Relaxed structures from a DFT study of these cases:
- HfCl4 adsorbed on a full inhibitor layer of CF3COOH (bound by CF3COOH + NH2* → C2O2F3* + NH3; 3.4 per nm²) on amorphous Si3N4 with 4.3 NH2 and 4.3 NH per nm²
- the reaction N-H* + HfCl4 → N-HfCl3* + HCl at a full inhibitor layer of CF3COOH (bound by CF3COOH + NH2* → C2O2F3* + NH3; 3.4 per nm²) on amorphous Si3N4 with 4.3 NH2 and 4.3 NH per nm²
- the reaction [C2F3O2]* + HfCl4 → Cl* + [C2F3O2]HfCl3 at a full inhibitor layer of CF3COOH (bound by CF3COOH + NH2* → C2O2F3* + NH3; 3.4 per nm²) on amorphous Si3N4 with 4.3 NH2 and 4.3 NH per nm²
- HfCl4 adsorbed on a full inhibitor layer of CF3COOH (bound by CF3COOH + NH2* → C2O2F3* + NH3; 3.4 per nm²), less one molecule per cell, on amorphous Si3N4 with 4.3 NH2 and 4.3 NH per nm²
- the reaction N-H* + HfCl4 → N-HfCl3* + HCl at a full inhibitor layer of CF3COOH (bound by CF3COOH + NH2* → C2O2F3* + NH3; 3.4 per nm²), less one molecule per cell, on amorphous Si3N4 with 4.3 NH2 and 4.3 NH per nm²
- the reaction [C2F3O2]* + HfCl4 → Cl* + [C2F3O2]HfCl3 at a full inhibitor layer of CF3COOH (bound by CF3COOH + NH2* → C2O2F3* + NH3; 3.4 per nm²), less one molecule per cell, on amorphous Si3N4 with 4.3 NH2 and 4.3 NH per nm²

They can include metastable forms and reference structures, such as a clean host or a free molecule. Learned potentials proposed many of the starting structures, and made any amorphous part.

A slab (C6F9H22N43O6Si31), relaxed in r2SCAN+rVV10 with the first 39 atoms held:
117
Lattice="10.7284 0 0 0.5929 10.8538 0 0 0 25" pbc="T T F"
H 2.188 4.547 6
H 5.754 2.33 6.18
H 10.494 4.261 6.169
H 3.997 7.335 6.398
H 6.981 8.052 6.418
H 3.483 2.948 6.589
H 6.258 10.457 6.727
H 5.228 4.859 6.786
Si 1.007 4.577 6.898
H 1.956 8.568 7.009
H 10.335 1.802 7.179
N 3.734 6.919 7.282
Si 5.192 1.868 7.478
N 3.711 2.662 7.536
N 8.811 6.255 7.483
H 2.967 10.382 7.474
N 5.474 0.144 7.553
H 8.732 0.884 7.606
H 11.187 8.916 7.608
N 0.959 6.191 7.706
Si 7.428 7.49 7.714
N 8.138 0.096 7.828
Si 4.791 5.75 7.882
Si 2.231 7.385 7.867
N 10.335 8.554 8.019
N 1.193 3.546 8.275
Si 10.277 6.88 8.401
N 3.258 10.443 8.433
Si 10.619 2.415 8.501
N 6.178 6.616 8.522
Si 6.697 0.455 8.707
N 6.376 2.136 8.839
Si 2.889 3.427 8.774
Si 9.291 9.658 8.783
Si 8.696 4.95 8.914
N 7.897 8.588 8.904
N 9.094 3.269 8.985
N 3.942 4.813 9.137
N 2.371 7.853 9.543
Si 2.261 0.797 9.612
N 0.54 1.136 9.555
Si 3.481 9.263 9.634
Si 7.498 3.026 9.848
N 9.801 5.959 9.791
N 7.274 4.739 9.893
N 3.077 2.263 9.996
N 4.977 8.64 10.031
Si 6.638 8.917 10.036
Si 6.418 6.194 10.213
N 7.098 10.53 10.341
N 9.641 10.524 10.313
Si 3.93 5.096 10.826
N 3.418 10.564 10.807
Si 10.525 0.259 10.89
Si 1.953 7.081 11.104
N 7.049 7.579 11.076
N 5.009 6.293 11.243
N 2.3 5.349 11.275
N 7.796 2.458 11.466
Si 10.03 5.755 11.459
Si 8.416 10.349 11.509
Si 3.683 2.446 11.61
N 4.656 3.793 11.592
Si 4.684 7.943 11.635
N 0.964 9.673 11.598
N 11.099 7.064 11.748
N 10.524 4.117 11.831
N 4.746 1.258 12.228
N 3.021 7.992 12.154
N 10.501 1.356 12.258
Si 9.426 2.763 12.306
Si 1.449 4.226 12.295
Si 4.379 10.705 12.253
Si 10.628 8.582 12.43
N 8.947 8.863 12.358
H 5.028 4.048 12.503
N 8.734 6.03 12.543
Si 7.94 7.503 12.491
Si 6.458 1.781 12.576
N 2.229 2.705 12.562
N 5.267 9.271 12.614
N 7.392 0.388 12.896
Si 2.124 9.365 12.853
Si 1.291 1.382 13.174
H 8.519 5.311 13.231
N 2.933 10.835 13.307
H 5.455 9.133 13.599
H 7.921 10.702 13.746
N 6.196 2.822 13.881
N 9.021 3.236 13.902
O 1.376 4.936 13.865
O 7.051 7.649 13.935
N 0.835 8.834 13.87
H 6.806 3.575 14.157
O 3.595 5.205 14.21
H 5.327 2.811 14.388
H 9.786 3.621 14.442
H 8.528 2.574 14.488
C 2.441 5.326 14.532
O 0.759 1.792 14.7
H 0.887 8.244 14.686
O 6.915 5.574 14.836
C 6.726 6.755 14.855
F 3.505 1.891 15.41
F 5.2 8.404 15.665
C 1.203 2.257 15.855
C 2.088 6.007 15.876
F 2.66 7.225 15.91
F 0.774 6.172 16.051
C 6.078 7.463 16.067
C 2.543 1.643 16.329
F 2.439 0.319 16.469
O 0.617 3.064 16.514
F 5.449 6.603 16.848
F 7.034 8.08 16.778
F 2.574 5.293 16.889
F 2.928 2.168 17.48

A slab (C6Cl4F9H22HfN43O6Si31), relaxed in r2SCAN+rVV10 with the first 39 atoms held:
122
Lattice="10.7284 0 0 0.5929 10.8538 0 0 0 27.5" pbc="T T F"
H 2.188 4.547 6
H 5.754 2.33 6.18
H 10.494 4.261 6.169
H 3.997 7.335 6.398
H 6.981 8.052 6.417
H 3.483 2.948 6.589
H 6.258 10.457 6.727
H 5.228 4.859 6.786
Si 1.007 4.577 6.898
H 1.956 8.568 7.009
H 10.335 1.802 7.178
N 3.734 6.919 7.282
Si 5.192 1.868 7.478
N 3.711 2.662 7.536
N 8.811 6.255 7.483
H 2.967 10.382 7.474
N 5.474 0.144 7.553
H 8.732 0.884 7.605
H 11.187 8.916 7.608
N 0.959 6.191 7.706
Si 7.428 7.49 7.714
N 8.138 0.096 7.828
Si 4.791 5.75 7.882
Si 2.231 7.385 7.867
N 10.335 8.554 8.019
N 1.193 3.546 8.275
Si 10.277 6.88 8.401
N 3.258 10.443 8.433
Si 10.619 2.415 8.501
N 6.178 6.616 8.522
Si 6.697 0.455 8.707
N 6.376 2.136 8.839
Si 2.889 3.427 8.774
Si 9.291 9.658 8.783
Si 8.696 4.95 8.914
N 7.897 8.588 8.904
N 9.094 3.269 8.985
N 3.942 4.813 9.137
N 2.371 7.853 9.543
N 0.54 1.134 9.55
Si 2.262 0.797 9.613
Si 3.483 9.262 9.634
Si 7.497 3.027 9.846
N 9.804 5.954 9.79
N 7.273 4.74 9.891
N 3.064 2.27 10.01
N 4.977 8.639 10.033
Si 6.637 8.916 10.035
Si 6.417 6.194 10.211
N 7.095 10.53 10.34
N 9.637 10.527 10.31
Si 3.928 5.092 10.827
N 3.427 10.565 10.803
Si 10.522 0.262 10.88
Si 1.955 7.079 11.1
N 7.046 7.578 11.074
N 5.008 6.29 11.237
N 2.296 5.348 11.27
N 7.8 2.464 11.462
Si 10.038 5.762 11.46
Si 8.412 10.354 11.508
Si 3.675 2.444 11.628
N 4.647 3.789 11.596
Si 4.684 7.937 11.637
N 0.967 9.681 11.59
N 11.101 7.074 11.742
N 10.54 4.134 11.86
N 3.019 7.993 12.149
N 4.748 1.257 12.235
N 10.497 1.37 12.243
Si 4.389 10.701 12.25
Si 9.426 2.777 12.296
Si 1.463 4.246 12.33
N 8.944 8.867 12.348
Si 10.625 8.592 12.418
H 5.021 4.042 12.508
N 8.74 6.037 12.539
Si 7.94 7.506 12.487
Si 6.459 1.792 12.582
N 2.218 2.704 12.604
N 5.27 9.263 12.618
Si 2.124 9.361 12.848
N 7.392 0.394 12.895
Si 1.283 1.361 13.163
H 8.507 5.313 13.215
N 2.941 10.829 13.297
H 5.467 9.127 13.602
H 7.94 10.717 13.753
N 6.197 2.848 13.867
N 9.021 3.258 13.885
O 1.479 4.988 13.889
O 7.064 7.644 13.935
N 0.824 8.848 13.858
O 3.713 5.343 14.004
H 6.813 3.597 14.139
H 5.364 2.791 14.437
H 9.751 3.725 14.406
C 2.594 5.444 14.431
H 8.53 2.626 14.502
H 0.856 8.279 14.687
O 7.037 5.598 14.914
C 6.854 6.78 14.917
Cl 0.582 1.503 15.155
F 2.855 7.48 15.583
C 2.371 6.231 15.745
O 3.835 2.815 15.773
F 5.485 8.5 15.85
F 1.082 6.335 16.086
C 6.366 7.535 16.174
F 3.633 0.105 16.391
C 3.126 2.429 16.661
F 3.037 5.674 16.75
F 7.419 8.127 16.76
F 5.797 6.715 17.041
O 2.14 3.068 17.22
Cl 9.643 4.083 17.247
C 3.346 1.028 17.287
F 2.172 0.637 17.92
Cl 9.833 0.489 17.996
Hf 0.376 2.44 17.959
F 4.291 1.052 18.217
Cl 0.707 2.898 20.185

A slab (C4ClF6H22N43O4Si31), relaxed in r2SCAN+rVV10 with the first 39 atoms held:
111
Lattice="10.7284 0 0 0.5929 10.8538 0 0 0 27.5" pbc="T T F"
H 2.188 4.547 6
H 5.754 2.33 6.18
H 10.494 4.261 6.169
H 3.997 7.335 6.398
H 6.981 8.052 6.417
H 3.483 2.948 6.589
H 6.258 10.457 6.727
H 5.228 4.859 6.786
Si 1.007 4.577 6.898
H 1.956 8.568 7.009
H 10.335 1.802 7.178
N 3.734 6.919 7.282
Si 5.192 1.868 7.478
N 3.711 2.662 7.536
N 8.811 6.255 7.483
H 2.967 10.382 7.474
N 5.474 0.144 7.553
H 8.732 0.884 7.605
H 11.187 8.916 7.608
N 0.959 6.191 7.706
Si 7.428 7.49 7.714
N 8.138 0.096 7.828
Si 4.791 5.75 7.882
Si 2.231 7.385 7.867
N 10.335 8.554 8.019
N 1.193 3.546 8.275
Si 10.277 6.88 8.401
N 3.258 10.443 8.433
Si 10.619 2.415 8.501
N 6.178 6.616 8.522
Si 6.697 0.455 8.707
N 6.376 2.136 8.839
Si 2.889 3.427 8.774
Si 9.291 9.658 8.783
Si 8.696 4.95 8.914
N 7.897 8.588 8.904
N 9.094 3.269 8.985
N 3.942 4.813 9.137
N 2.371 7.853 9.543
Si 2.258 0.796 9.614
N 0.538 1.14 9.566
Si 3.482 9.263 9.633
Si 7.499 3.026 9.846
N 9.8 5.959 9.789
N 7.274 4.739 9.894
N 3.077 2.262 9.995
N 4.977 8.638 10.028
Si 6.638 8.916 10.036
Si 6.419 6.194 10.212
N 7.1 10.528 10.342
N 9.644 10.521 10.318
Si 3.93 5.095 10.825
N 3.416 10.562 10.805
Si 10.527 0.262 10.905
Si 1.953 7.079 11.104
N 7.054 7.577 11.073
N 5.011 6.291 11.244
N 2.299 5.347 11.271
N 7.793 2.456 11.462
Si 10.029 5.755 11.455
Si 8.418 10.344 11.511
Si 3.677 2.443 11.61
N 4.651 3.791 11.596
Si 4.68 7.942 11.633
N 0.962 9.674 11.613
N 11.098 7.063 11.746
N 10.52 4.113 11.817
N 4.743 1.256 12.225
N 3.021 7.99 12.154
N 10.5 1.36 12.28
Si 9.423 2.764 12.297
Si 1.444 4.22 12.285
Si 4.376 10.702 12.251
Si 10.629 8.577 12.439
N 8.947 8.86 12.369
H 5.019 4.052 12.507
N 8.737 6.029 12.544
Si 7.939 7.499 12.49
Si 6.452 1.776 12.572
N 2.224 2.702 12.56
N 5.271 9.269 12.607
N 7.391 0.387 12.896
Si 2.127 9.362 12.861
Si 1.292 1.385 13.22
H 8.508 5.3 13.217
N 2.943 10.827 13.311
H 5.458 9.131 13.592
O 1.348 4.933 13.848
H 7.928 10.707 13.751
N 6.187 2.8 13.893
N 9.005 3.257 13.886
O 7.033 7.63 13.929
N 0.843 8.815 13.878
H 6.784 3.565 14.164
O 3.559 5.188 14.258
H 5.296 2.812 14.362
H 9.776 3.66 14.403
H 8.537 2.589 14.485
C 2.396 5.272 14.561
H 0.902 8.223 14.692
O 6.925 5.547 14.815
C 6.705 6.723 14.834
Cl 0.848 1.818 15.185
F 5.067 8.277 15.607
C 2 5.838 15.946
C 6.002 7.405 16.031
F 0.675 5.952 16.102
F 2.535 7.06 16.098
F 6.909 8.095 16.74
F 5.426 6.517 16.821
F 2.473 5.049 16.912

A molecule (C2Cl3F3HfO2), relaxed in r2SCAN+rVV10:
11
C2Cl3F3HfO2
O -0.054 0.924 -0.734
C 1.23 0.62 -0.643
O 2.137 1.17 -1.184
C 1.495 -0.598 0.279
F 1.986 -1.623 -0.403
F 2.317 -0.293 1.269
F 0.312 -1.023 0.85
Hf -1.778 0.301 -0.006
Cl -3.287 1.719 -1.003
Cl -2.355 -1.824 -0.691
Cl -2.002 0.628 2.266

A molecule (C2Cl3F3HfO2), relaxed in r2SCAN+rVV10:
11
C2Cl3F3HfO2
O -0.237 0.749 0.686
C 0.526 -0.158 0.221
O 0.207 -0.781 -0.815
C 1.83 -0.471 0.977
F 2.569 -1.348 0.312
F 2.531 0.651 1.149
F 1.528 -0.977 2.177
Hf -1.681 0.446 -0.885
Cl -1.248 1.18 -3.023
Cl -3.031 -1.416 -0.817
Cl -2.995 2.124 0.016
